Relaxed crystal structures

ZrW2 (Fd-3m), relaxed in PBE:
{"group": "Fd-3m", "origin": 2, "cell": {"a": 7.656}, "sites": [["Zr", "8a", 0.125, 0.125, 0.125], ["W", "16d", 0.5, 0.5, 0.5]]}

ZrTiW (Imma), relaxed in PBE:
{"group": "Imma", "cell": {"a": 5.252, "b": 5.646, "c": 7.576}, "sites": [["Zr", "4e", 0, 0.25, 0.3767], ["Ti", "4a", 0, 0, 0], ["W", "4d", 0.25, 0.25, 0.75]]}

ZrTi2W2 (I4/mmm), relaxed in PBE:
{"group": "I4/mmm", "cell": {"a": 3.169, "c": 17.714}, "sites": [["Zr", "2a", 0, 0, 0], ["Ti", "4e", 0, 0, 0.3843], ["W", "4e", 0, 0, 0.2069]]}

ZrNbW (Imma), relaxed in PBE:
{"group": "Imma", "cell": {"a": 5.429, "b": 5.533, "c": 7.757}, "sites": [["Zr", "4e", 0, 0.25, 0.3762], ["Nb", "4a", 0, 0, 0], ["W", "4d", 0.25, 0.25, 0.75]]}

ZrTaW (Imma), relaxed in PBE:
{"group": "Imma", "cell": {"a": 5.387, "b": 5.607, "c": 7.742}, "sites": [["Zr", "4e", 0, 0.25, 0.3764], ["Ta", "4a", 0, 0, 0], ["W", "4d", 0.25, 0.25, 0.75]]}

ZrVW (P-4m2), relaxed in PBE:
{"group": "P-4m2", "cell": {"a": 5.343, "c": 7.424}, "sites": [["Zr", "1d", 0, 0, 0.5], ["Zr", "1b", 0.5, 0.5, 0], ["Zr", "2g", 0, 0.5, 0.2489], ["V", "4j", 0.2428, 0, 0.1195], ["W", "4k", 0.2459, 0.5, 0.631]]}

ZrWZn (Imma), relaxed in PBE:
{"group": "Imma", "cell": {"a": 5.17, "b": 5.297, "c": 7.765}, "sites": [["Zr", "4e", 0, 0.25, 0.3832], ["Zn", "4a", 0, 0, 0], ["W", "4d", 0.25, 0.25, 0.75]]}

ZrWZn (P-4m2), relaxed in PBE:
{"group": "P-4m2", "cell": {"a": 5.315, "c": 7.575}, "sites": [["Zr", "1d", 0, 0, 0.5], ["Zr", "1b", 0.5, 0.5, 0], ["Zr", "2g", 0, 0.5, 0.2601], ["Zn", "4j", 0.2475, 0, 0.1184], ["W", "4k", 0.2504, 0.5, 0.6316]]}

ZrWFe (Cmcm), relaxed in PBE:
{"group": "Cmcm", "cell": {"a": 5.214, "b": 8.893, "c": 8.495}, "sites": [["Zr", "8f", 0, 0.3301, 0.0604], ["Fe", "4a", 0, 0, 0], ["Fe", "4c", 0, 0.8268, 0.25], ["W", "8g", 0.2508, 0.0799, 0.25]]}

Zr4W3 (P6/mmm), relaxed in PBE:
{"group": "P6/mmm", "cell": {"a": 5.323, "c": 5.665}, "sites": [["W", "3f", 0.5, 0, 0], ["Zr", "2e", 0, 0, 0.2631], ["Zr", "2d", "1/3", "2/3", 0.5]]}

ZrVW (P3m1), relaxed in PBE:
{"group": "P3m1", "cell": {"a": 5.371, "c": 8.504}, "sites": [["Zr", "1b", "1/3", "2/3", 0.065], ["Zr", "1b", "1/3", "2/3", 0.4369], ["Zr", "1c", "2/3", "1/3", 0.5622], ["Zr", "1c", "2/3", "1/3", 0.9415], ["V", "1a", 0, 0, 0.0106], ["W", "1a", 0, 0, 0.4915], ["V", "3d", 0.8301, 0.1699, 0.2488], ["W", "3d", 0.1686, 0.8314, 0.754]]}

ZrVW (Cmcm), relaxed in PBE:
{"group": "Cmcm", "cell": {"a": 5.361, "b": 9.247, "c": 8.526}, "sites": [["Zr", "8f", 0, 0.3328, 0.0622], ["W", "4a", 0, 0, 0], ["W", "4c", 0, 0.827, 0.25], ["V", "8g", 0.2545, 0.0831, 0.25]]}

ZrVW (Amm2), relaxed in PBE:
{"group": "Amm2", "cell": {"a": 8.487, "b": 5.375, "c": 9.282}, "sites": [["Zr", "4c", 0.1866, 0, 0.3333], ["Zr", "4c", 0.3109, 0, 0.6665], ["W", "4c", 0.2435, 0, 0.0009], ["V", "2a", 0, 0, 0.829], ["V", "4d", 0, 0.2564, 0.0866], ["V", "2b", 0.5, 0, 0.1683], ["W", "4e", 0.5, 0.2549, 0.9142]]}

Zr4Ti3W5 (Amm2), relaxed in PBE:
{"group": "Amm2", "cell": {"a": 8.575, "b": 5.491, "c": 9.509}, "sites": [["Zr", "4c", 0.1901, 0, 0.3333], ["Zr", "4c", 0.3146, 0, 0.6663], ["W", "4c", 0.2502, 0, -0.0057], ["W", "2a", 0, 0, 0.8301], ["Ti", "4d", 0, 0.2523, 0.088], ["Ti", "2b", 0.5, 0, 0.1676], ["W", "4e", 0.5, 0.2572, 0.9143]]}

Zr2TiW3 (Cmcm), relaxed in PBE:
{"group": "Cmcm", "cell": {"a": 5.38, "b": 9.605, "c": 8.662}, "sites": [["Zr", "8f", 0, 0.3351, 0.0611], ["W", "4a", 0, 0, 0], ["Ti", "4c", 0, 0.8294, 0.25], ["W", "8g", 0.2534, 0.0845, 0.25]]}
